Relaxed surfaces of Na3SiGa3Se8 (P4/nbm)

Miller indices refer to the conventional cell with roughly a = 7.7 Å, c = 12.4 Å. A slab's termination, or an adsorbate's site, needn't be the most stable one. Unless it was free, the lattice is the bulk crystal's, which may come from another functional.

A (223) slab (30 Ga, 30 Na, 80 Se and 10 Si atoms), relaxed in r2SCAN with the first 56 atoms held:
150
Lattice="10.9938 0 0 5.4969 29.7993 0 0 0 27.3798" pbc="T T F"
Se 2.748 3.922 11.53
Na 5.497 12.414 11.636
Na 10.994 12.414 11.636
Se 4.521 7.601 11.738
Se 11.97 7.601 11.738
Se 2.748 11.011 11.876
Ga 8.245 27.844 11.988
Ga 13.742 27.844 11.988
Se 2.748 14.69 12.085
Se 4.611 18.332 12.268
Se 11.88 18.332 12.268
Si 2.748 8.816 12.545
Si 8.245 8.816 12.545
Se 13.742 25.47 12.539
Se 13.742 21.961 12.551
Se 11.88 29.099 12.822
Se 15.605 29.099 12.822
Se 8.245 2.942 13.006
Ga 8.245 19.587 13.102
Ga 13.742 19.587 13.102
Se 8.245 6.62 13.215
Se 6.473 10.03 13.352
Se 10.018 10.03 13.352
Na 5.497 5.218 13.455
Na 10.994 5.218 13.455
Se 8.245 13.709 13.56
Ga 2.748 0.605 13.69
Ga 8.245 0.605 13.69
Na 5.497 15.505 13.69
Na 10.994 15.505 13.69
Se 8.245 17.301 13.82
Na 5.497 25.792 13.925
Na 10.994 25.792 13.925
Se 6.473 20.98 14.028
Se 10.018 20.98 14.028
Se 8.245 24.39 14.165
Ga 2.748 11.423 14.278
Ga 8.245 11.423 14.278
Se 8.245 28.068 14.374
Se 0.886 1.911 14.557
Se 4.611 1.911 14.557
Se 2.748 5.54 14.841
Se 2.748 9.049 14.828
Si 8.245 22.194 14.835
Si 13.742 22.194 14.835
Se 4.611 12.678 15.112
Se 11.88 12.678 15.112
Se 13.742 16.321 15.295
Ga 2.748 3.166 15.391
Ga 8.245 3.166 15.391
Se 13.742 19.999 15.504
Se 4.521 23.409 15.641
Se 11.97 23.409 15.641
Na 5.497 18.596 15.744
Na 10.994 18.596 15.744
Se 13.742 27.088 15.849
Se 8.245 28.437 7.827
Ga 2.748 0.875 7.994
Se 2.748 9.627 8.029
Se 0.894 2.317 8.289
Se 4.603 2.317 8.289
Se 2.748 6.01 8.433
Si 2.748 11.695 8.576
Se 4.533 12.993 8.808
Se 11.958 12.993 8.808
Na 5.123 7.827 8.882
Na 11.368 7.827 8.882
Se 13.742 20.247 8.857
Se 13.742 16.75 8.991
Ga 2.748 3.65 9.077
Ga 13.742 22.465 9.063
Na 5.56 29.015 9.057
Na 10.93 29.015 9.057
Na 5.213 18.424 9.419
Na 11.277 18.424 9.419
Se 4.516 24.019 9.407
Se 11.975 24.019 9.407
Se 8.245 1.201 9.607
Ga 8.245 3.45 9.636
Se 13.742 27.421 9.557
Ga 2.748 14.469 9.669
Se 6.402 4.942 9.977
Se 10.089 4.942 9.977
Se 8.245 12.032 10.149
Ga 8.245 14.255 10.243
Si 13.742 25.241 10.241
Se 8.245 8.588 10.252
Se 8.245 23 10.328
Se 6.397 15.728 10.543
Se 10.094 15.728 10.543
Se 8.245 19.367 10.681
Ga 2.748 6.175 10.817
Ga 8.245 6.232 10.786
Si 8.245 25.071 10.839
Se 6.464 26.372 11.117
Se 10.027 26.372 11.117
Se 2.748 0.305 11.289
Na 5.535 2.011 11.325
Na 10.956 2.011 11.325
Ga 8.245 17.041 11.402
Ga 13.742 17.009 11.411
Na 5.616 22.059 11.428
Na 10.874 22.059 11.428
Na 5.616 8.952 15.952
Na 10.874 8.952 15.952
Ga 2.748 14.001 15.969
Ga 8.245 13.969 15.978
Se 8.245 0.906 16.091
Na 5.535 28.999 16.054
Na 10.956 28.999 16.054
Se 6.464 4.638 16.263
Se 10.027 4.638 16.263
Si 8.245 5.939 16.541
Ga 8.245 24.778 16.593
Ga 13.742 24.835 16.563
Se 8.245 11.643 16.699
Se 6.397 15.282 16.837
Se 10.094 15.282 16.837
Si 2.748 5.769 17.139
Se 8.245 8.01 17.051
Ga 8.245 16.755 17.137
Se 8.245 22.422 17.128
Se 8.245 18.978 17.231
Se 6.402 26.069 17.403
Se 10.089 26.069 17.403
Ga 13.742 16.542 17.711
Ga 8.245 27.56 17.744
Se 2.748 0.01 17.773
Se 2.748 3.589 17.823
Se 4.516 6.991 17.973
Se 11.975 6.991 17.973
Na 5.213 12.586 17.961
Na 11.277 12.586 17.961
Na 5.56 1.995 18.323
Na 10.93 1.995 18.323
Ga 2.748 8.546 18.317
Ga 13.742 27.36 18.303
Se 2.748 14.26 18.389
Se 2.748 10.763 18.523
Na 5.123 23.183 18.497
Na 11.368 23.183 18.497
Se 4.533 18.017 18.572
Se 11.958 18.017 18.572
Si 13.742 19.315 18.804
Se 13.742 25 18.947
Se 11.887 28.693 19.091
Se 15.597 28.693 19.091
Ga 8.245 0.336 19.386
Se 13.742 21.383 19.351
Se 8.245 2.574 19.552

A (211) slab (24 Ga, 24 Na, 64 Se and 8 Si atoms), relaxed in r2SCAN with the first 52 atoms held:
120
Lattice="14.6439 0 0 -6.3905 15.2983 0 0 0 28.9886" pbc="T T F"
Se 9.947 1.196 11.645
Se 5.888 0.741 11.839
Ga 5.259 3.088 11.984
Si 2.063 10.737 11.984
Na 9.385 10.737 11.984
Se 1.493 12.956 12.13
Se 9.35 7.476 12.379
Se -2.566 12.566 12.434
Na 0.05 1.948 12.656
Se 5.294 6.986 12.667
Ga 7.864 1.683 12.813
Ga 4.716 9.306 12.828
Se 7.286 4.002 12.974
Na -2.113 9.041 12.985
Se 8.756 13.721 13.207
Se 3.231 3.513 13.262
Se 4.697 13.331 13.511
Na 3.195 0.251 13.657
Si 10.517 0.251 13.657
Ga 7.322 7.9 13.657
Se 6.693 10.248 13.802
Se 2.634 9.793 13.996
Se -0.162 4.675 14.105
Na 2.113 6.76 14.33
Se 10.68 4.178 14.398
Ga 9.928 6.495 14.487
Ga 6.78 14.118 14.502
Se 12.418 1.136 14.59
Na -0.05 13.853 14.659
Se 8.616 0.64 14.883
Se -0.57 10.82 14.993
Se 10.015 10.365 15.187
Si -2.063 5.063 15.331
Na 5.259 5.063 15.331
Ga -5.259 12.713 15.331
Se -2.634 7.282 15.478
Se 5.223 1.802 15.726
Se 7.951 6.892 15.782
Se 1.168 1.312 16.015
Na 4.177 11.572 16.004
Ga 0.59 3.632 16.176
Ga -2.653 11.307 16.161
Na 8.404 3.367 16.332
Se -3.231 13.627 16.321
Se 4.629 8.047 16.554
Se 7.358 13.137 16.61
Se 0.57 7.657 16.859
Ga 3.195 2.226 17.005
Si 0 9.876 17.005
Na 7.322 9.876 17.005
Se 2.566 4.574 17.149
Se -1.493 4.119 17.344
Se 14.324 0.276 7.245
Se 4.22 14.967 7.736
Na 1.524 2.353 8.034
Ga 9.772 1.854 8.163
Se -0.581 6.684 8.221
Si 12.49 0.732 8.521
Se 11.852 2.945 8.475
Se 7.681 2.434 8.669
Se 9.938 6.079 8.666
Na 5.155 0.993 9.047
Se -1.152 13.207 9.013
Ga 9.219 8.29 9.224
Ga -2.66 7.179 9.358
Se 9.414 12.42 9.372
Ga -5.904 14.682 9.384
Se -3.388 9.456 9.479
Se 7.088 8.936 9.604
Se 4.612 4.071 9.827
Na 4.475 7.576 9.784
Na 1.733 14.84 9.844
Ga -3.221 13.445 10.246
Se 2.447 0.521 10.264
Se 0.498 3.669 10.272
Si -0.034 5.924 10.258
Na 7.426 5.838 10.519
Se 6.717 15.265 10.596
Se 3.973 10.381 10.748
Se 0.194 9.871 11.002
Ga 2.631 4.47 11.145
Ga -0.585 12.163 11.097
Na 6.392 12.217 11.078
Na 10.732 4.153 11.174
Se 1.91 6.78 11.176
Se -1.878 6.318 11.537
Se 3.941 14.295 17.452
Ga 5.823 0.845 17.844
Na 12.366 1.161 17.815
Se 0.153 13.833 17.813
Na 10.315 8.396 17.911
Ga 2.649 8.45 17.892
Se 1.869 10.742 17.987
Se -1.909 10.232 18.24
Se 9.99 5.348 18.393
Na -5.362 14.775 18.47
Se 7.956 1.646 18.716
Se 6.007 4.794 18.724
Ga 5.285 7.168 18.742
Si 2.097 14.689 18.73
Na 0.331 5.773 19.145
Se 3.842 1.244 19.161
Na -2.411 13.037 19.204
Se 9.62 11.677 19.385
Se 5.451 11.157 19.509
Ga 7.967 5.931 19.604
Se 7.293 8.193 19.616
Ga 4.723 13.434 19.63
Ga 7.488 12.323 19.765
Na 3.299 4.321 19.941
Se 3.215 7.406 19.975
Se 0.773 2.881 20.32
Se 6.77 14.534 20.322
Se 11.246 2.37 20.514
Si 10.608 4.582 20.467
Ga -1.318 3.461 20.825
Se 2.645 13.929 20.767
Na 6.93 2.962 20.955
Se -2.157 5.646 21.252
Se 8.774 5.039 21.744
